Relaxed structures from a DFT study of Zr on Al's site paired with one Al vacancy in Al3Zr (I4/mmm)

They can include metastable forms and reference structures, such as a clean host or a free molecule. Learned potentials proposed many of the starting structures, and made any amorphous part.

A periodic cell (Al148Zr51), relaxed in r2SCAN:
199
Lattice="-10.004 10.004 -8.6122 -10.004 10.004 8.6122 10.004 10.004 -8.6122" pbc="T T T"
Al -2.016 17.992 -15.072
Zr -0.051 20.008 -15.105
Al -2.006 16.006 -12.917
Al 2.002 15.998 -12.92
Al -4.006 18.006 -12.916
Al 0.007 17.996 -12.911
Al -2.012 20.01 -12.922
Al -4.006 22.011 -12.917
Al -4.001 16.01 -10.788
Al 0.002 16.005 -10.784
Al -4.003 20.009 -10.783
Zr -5.989 14.018 -10.67
Zr -2.001 14.008 -10.656
Zr -6.004 18.008 -10.658
Zr -2.002 18.009 -10.656
Zr -6 22.012 -10.657
Zr -2.007 22.011 -10.654
Zr -6.012 25.979 -10.666
Zr 2.003 14.002 -10.65
Zr 2.001 18.004 -10.638
Al -0.007 10.009 -8.618
Al -5.972 11.996 -8.619
Al -1.994 12.005 -8.616
Al 2 12.002 -8.615
Al 6.005 12.005 -8.615
Al -8.001 13.938 -8.615
Al -4.003 14.003 -8.614
Al 0 14.004 -8.614
Al 4.001 14.002 -8.611
Al -9.999 16.002 -8.611
Al -6.009 16.002 -8.615
Al -2 16.006 -8.616
Al 2.001 16.001 -8.611
Al -8.003 18.009 -8.614
Al -4.006 18.009 -8.616
Al -0.004 18.008 -8.615
Al -6.004 20.01 -8.616
Al -2.008 20.01 -8.616
Al -8.003 22.007 -8.614
Al -4.006 22.009 -8.615
Al -9.997 24.015 -8.615
Al -6.014 24.019 -8.617
Al -7.998 26.082 -8.617
Zr -2 10.002 -6.57
Zr 2 10.004 -6.573
Zr 5.999 10.004 -6.573
Zr -10.01 14.018 -6.56
Zr -5.995 14.019 -6.56
Zr -1.997 14.01 -6.573
Zr 2 13.999 -6.578
Zr 5.998 14.006 -6.572
Zr -10.002 18.008 -6.57
Zr -6.004 18.008 -6.574
Zr -2.003 18.008 -6.576
Zr 1.998 18.005 -6.585
Zr -10.001 22.012 -6.573
Zr -6.004 22.01 -6.573
Zr -10.012 25.996 -6.558
Al -8.001 8.009 -6.454
Al -0.004 8.005 -6.457
Zr -5.947 9.999 -6.496
Al -12.019 12.02 -6.454
Al -8.002 11.994 -6.464
Al -3.985 12.017 -6.468
Al -8.002 24.012 -6.451
Al -3.984 7.988 -6.428
Al 4 8.005 -6.444
Al -0.001 12.003 -6.45
Al 4 12.004 -6.437
Al -12.009 16.013 -6.415
Al -8.005 16.006 -6.44
Al -4.002 16.01 -6.444
Al 0.002 16.005 -6.439
Al 4.001 16.005 -6.418
Al -12.007 20.009 -6.425
Al -8.005 20.009 -6.441
Al -4.003 20.009 -6.449
Al -12.005 24.006 -6.436
Al -3.997 5.998 -4.303
Al -0.001 6.003 -4.312
Al 4.001 6.004 -4.309
Al -6.011 7.992 -4.296
Al -1.994 8.001 -4.303
Al 1.999 8.004 -4.308
Al -8.002 10.003 -4.288
Al -3.991 10.007 -4.307
Al 0 10.005 -4.309
Al 4.001 10.005 -4.306
Al -9.998 12.018 -4.299
Al -6.011 12.014 -4.303
Al -1.997 12.005 -4.308
Al 2.001 12.005 -4.305
Al -12.012 14.008 -4.3
Al -8.005 14.014 -4.307
Al -3.999 14.006 -4.309
Al -0.001 14.005 -4.309
Al 4.004 14.005 -4.305
Al -14.004 16.02 -4.273
Al -10.007 16.012 -4.299
Al -6.004 16.008 -4.306
Al -2.006 16.006 -4.309
Al 1.999 15.996 -4.306
Al -12.021 18.01 -4.272
Al -8.007 18.009 -4.309
Al -4.006 18.006 -4.309
Al 0.005 17.994 -4.319
Al -13.991 20.008 -4.285
Al -10.005 20.006 -4.302
Al -6.004 20.008 -4.308
Al -2.011 20.009 -4.305
Al -12.001 22.012 -4.305
Al -8.004 22.008 -4.309
Al -4.005 22.012 -4.313
Al -14.003 24.01 -4.308
Al -10.004 24.009 -4.304
Al -6.002 24.011 -4.309
Al -6.003 6.003 -2.171
Al -2.002 6.006 -2.17
Al 2.001 6.001 -2.172
Al -10.001 10.005 -2.171
Al -6.004 10.003 -2.167
Al -2.002 10.002 -2.164
Al 2 10.005 -2.17
Al -14.005 14.034 -2.166
Al -10.004 14.009 -2.165
Al -6.007 14.007 -2.176
Al -2.002 14.002 -2.176
Al 1.999 14.006 -2.163
Al -10.039 18.01 -2.167
Al -6.004 18.009 -2.177
Al -2.017 17.991 -2.158
Al -13.989 21.997 -2.155
Al -10.004 22.009 -2.165
Al -6.003 22.008 -2.176
Zr -0.006 4.015 -2.058
Zr -0.005 15.996 -2.059
Zr -15.95 20.004 -2.116
Zr -0.047 20.001 -2.127
Zr -4.005 4.004 -2.039
Zr -4 8.003 -2.034
Zr 0.001 8.003 -2.04
Zr -8.002 12.006 -2.03
Zr -4.001 12.005 -2.038
Zr -0.001 12.004 -2.042
Zr -11.991 15.993 -2.041
Zr -8.007 16.017 -2.04
Zr -4.008 16.003 -2.045
Zr -11.991 20.027 -2.038
Zr -8.007 20.004 -2.044
Zr -4.004 20.008 -2.046
Al -0.028 1.994 -0.004
Al -1.997 3.997 0.001
Al -4.001 6.003 0.004
Al -6 8.004 0.003
Al -1.997 8.004 0.005
Al -8.004 10.005 0.001
Al -3.994 10.005 0.004
Al 0 10.005 0.002
Al -10.008 12.006 -0.003
Al -6.002 12.005 0.001
Al -1.996 12.005 0.001
Al -11.999 14.012 -0.007
Al -8.006 14.012 -0.003
Al -4.004 14.007 -0.003
Al -14.009 16.029 -0.031
Al -10.011 16.006 -0.008
Al -6.005 16.009 -0.004
Al -1.999 16.008 -0.003
Al -15.931 17.999 -0.027
Al -12.035 18.009 -0.032
Al -8.004 18.009 -0.003
Al -3.999 18.005 -0.004
Al -0.044 18.006 -0.002
Zr -18.001 19.992 -0.012
Al -14.009 19.998 -0.021
Al -6.003 20.009 -0.004
Al -1.989 20.009 -0.004
Zr -4.003 8.005 2.048
Zr -12.006 12.006 2.037
Zr -8.005 12.009 2.026
Zr -4.002 12.009 2.037
Zr -12.005 16.008 2.039
Zr -8.004 16.012 2.034
Zr -4.007 16.004 2.038
Zr -15.996 15.998 2.054
Al -10.001 10.005 2.17
Al -6.004 10.003 2.191
Al -14.006 14.007 2.155
Al -10.004 14.009 2.161
Al -6.006 14.007 2.173
Al -6.003 7.985 4.318
Al -8.003 10.001 4.287
Al -9.995 12.016 4.296
Al -6.007 12.013 4.304
Al -12.008 14.008 4.3
Al -8.002 14.011 4.304
Al -7.97 8.006 6.43
Al -12.017 12.019 6.453
Al -7.993 11.989 6.458

A periodic cell (Al148Zr51), relaxed in r2SCAN:
199
Lattice="-10.004 10.004 -8.6122 -10.004 10.004 8.6122 10.004 10.004 -8.6122" pbc="T T T"
Al -2.018 17.996 -15.061
Zr -0.051 19.994 -15.1
Al -2.002 16.008 -12.915
Al 1.999 16.001 -12.917
Al -3.994 18.018 -12.915
Al 0.01 18.014 -12.915
Al -2.006 20.026 -12.915
Al -3.99 22.013 -12.908
Al -4 16.01 -10.785
Al 0.003 16.008 -10.785
Al 3.997 16.008 -10.784
Al -4.008 20.002 -10.78
Zr -5.996 14.018 -10.667
Zr -1.994 14.009 -10.655
Zr 5.997 14.008 -10.653
Zr -6.01 18.002 -10.654
Zr -6.009 22.009 -10.653
Zr -6.001 26.003 -10.665
Zr 2.001 14 -10.649
Zr -2 18.004 -10.648
Zr 1.997 18.002 -10.636
Zr -2.036 22.006 -10.631
Al 0.001 10.004 -8.614
Al 4 10.002 -8.612
Al 8.011 10.004 -8.602
Zr -8.008 10.054 -8.593
Al -5.934 12.007 -8.611
Al -2.004 12.007 -8.612
Al 2 12.003 -8.612
Al 6.011 12.007 -8.605
Al -8.003 13.904 -8.607
Al -3.998 14.01 -8.612
Al 0.001 14.003 -8.613
Al 3.999 14.005 -8.611
Al -6.01 15.998 -8.611
Al -2.001 16.007 -8.613
Al 2.003 16.002 -8.613
Al -8.004 18.011 -8.612
Al -4.007 18.005 -8.614
Al -0.003 18.016 -8.619
Al -6.006 20.007 -8.613
Al -2.007 20.007 -8.62
Al -8.005 22.007 -8.612
Al -4.014 22.006 -8.609
Al -9.999 24.015 -8.612
Al -6.01 24.015 -8.613
Al -8.003 26.071 -8.608
Zr -1.995 10.003 -6.57
Zr 2.001 10.003 -6.571
Zr 5.996 10.009 -6.572
Zr -10.012 14.047 -6.586
Zr -5.993 14.01 -6.562
Zr -1.993 14.011 -6.57
Zr 2 14.003 -6.574
Zr 5.99 14.007 -6.575
Zr -10.003 18.008 -6.573
Zr -6.003 18.007 -6.571
Zr -2.002 18.009 -6.574
Zr -10.003 22.009 -6.571
Zr -6.006 22.008 -6.572
Zr -10.01 25.996 -6.556
Zr -5.993 25.994 -6.557
Al -7.996 8.014 -6.46
Al -3.988 7.99 -6.457
Zr -5.943 10.013 -6.492
Al -3.98 12.021 -6.454
Al 0.001 8.002 -6.444
Al 4.003 8.005 -6.44
Al -11.988 12.029 -6.37
Al 0.002 12.004 -6.444
Al 4.001 12.004 -6.439
Al -12.012 16.009 -6.436
Al -7.999 16.003 -6.44
Al -4.003 16.007 -6.439
Al 0.003 16.008 -6.444
Al 4 16.006 -6.439
Al -12.004 20.008 -6.446
Al -8.004 20.007 -6.445
Al -4.003 20.009 -6.447
Al -12.005 24.007 -6.439
Al -8.003 24.01 -6.44
Al -4.002 24.005 -6.443
Al -8.049 12 -6.316
Al -4.001 6.004 -4.306
Al -0.001 6.002 -4.309
Al 4.004 6.005 -4.309
Al -6.022 8.004 -4.298
Al -1.996 8 -4.305
Al 2 8.002 -4.305
Al -8.015 10.012 -4.279
Al -3.988 10.005 -4.309
Al 0.002 10.002 -4.306
Al 4 10.006 -4.305
Al -6.019 12.016 -4.288
Al -1.995 12.007 -4.304
Al 2.001 12.004 -4.304
Al -11.98 13.973 -4.307
Al -8.033 13.985 -4.31
Al -3.995 14.006 -4.306
Al 0.002 14.007 -4.308
Al 3.999 14.004 -4.308
Al -13.988 15.99 -4.307
Al -10.006 15.984 -4.316
Al -6.018 15.99 -4.306
Al -2.002 16.009 -4.306
Al 1.999 16.004 -4.304
Al -12 18.004 -4.308
Al -8.007 18.004 -4.309
Al -4.009 18.002 -4.308
Al 0.008 17.998 -4.311
Al -13.995 20.008 -4.304
Al -10.002 20.005 -4.308
Al -6.004 20.007 -4.307
Al -2.014 20.006 -4.303
Al -12.001 22.011 -4.309
Al -8.003 22.007 -4.308
Al -4.007 22.01 -4.31
Al -14.001 24.01 -4.309
Al -10.003 24.01 -4.304
Al -6.003 24.008 -4.305
Al -10.006 10.047 -2.276
Al -10.006 13.957 -2.271
Al -2.001 6.005 -2.174
Al 1.998 5.998 -2.171
Al -6.002 9.998 -2.174
Al -1.998 10.004 -2.167
Al 1.999 10.004 -2.168
Al -14.009 14.008 -2.178
Al -6.004 14.009 -2.178
Al -1.999 14.005 -2.173
Al 1.999 14.009 -2.171
Al -13.991 17.992 -2.158
Al -10.003 18.004 -2.176
Al -6.005 18.005 -2.174
Al -2.014 17.996 -2.151
Al -13.987 22.024 -2.156
Al -10.003 22.007 -2.17
Al -6.003 22.007 -2.169
Al -2.02 22.025 -2.156
Zr -0.009 4.013 -2.052
Zr -0.007 15.998 -2.05
Zr -15.957 20.013 -2.117
Zr -0.053 20.016 -2.114
Zr -3.996 8.001 -2.04
Zr 0.002 8.002 -2.042
Zr -7.976 12.003 -2.015
Zr -3.995 12.005 -2.04
Zr 0.001 12.006 -2.042
Zr -11.998 16.005 -2.04
Zr -8.009 16.01 -2.037
Zr -4.002 16.006 -2.041
Zr -12 20.007 -2.043
Zr -8.004 20.007 -2.043
Zr -4.006 20.008 -2.039
Al -0.073 2.005 0.017
Al -2.006 4.003 0.005
Al -4.008 6.003 0.001
Al 0.008 6.002 -0.006
Al -6.001 8.004 -0.002
Al -1.997 8.005 0
Al -8.008 10.004 -0.008
Al -3.991 10.004 -0.002
Al 0 10.005 -0.001
Al -10.008 12.001 -0.023
Al -5.994 12.003 0
Al -1.995 12.004 0
Al -12.004 14.004 -0.009
Al -8.007 14.007 -0.012
Al -3.999 14.007 -0.002
Al -14.009 16.015 -0.003
Al -10.004 16.001 -0.01
Al -6.003 16.01 -0.004
Al -1.997 16.014 0.002
Al -15.988 18.018 0.005
Al -12.006 18.005 -0.003
Al -8.001 18.008 -0.003
Al -4.004 18.007 0.003
Al -0.018 18.019 0.007
Al -14.01 20 0
Zr -8.004 8.003 2.026
Zr -4.003 8.007 2.039
Zr -12.005 12.004 2.031
Zr -8.005 12.007 2.018
Zr -4 12.005 2.038
Zr -12 16.001 2.036
Zr -8.004 16.008 2.032
Zr -4.007 16.002 2.041
Al -10.002 10.006 2.165
Al -6.006 10.006 2.166
Al -10.003 14.004 2.165
Al -6.004 14.005 2.167
Al -6.008 7.991 4.301
Al -8.004 10.001 4.283
Al -9.999 12.016 4.294
Al -6.008 12.016 4.294
Al -12.011 14.006 4.303
Al -8.003 14.015 4.301
Al -8.005 12 6.424
Al -8.007 8.022 6.48
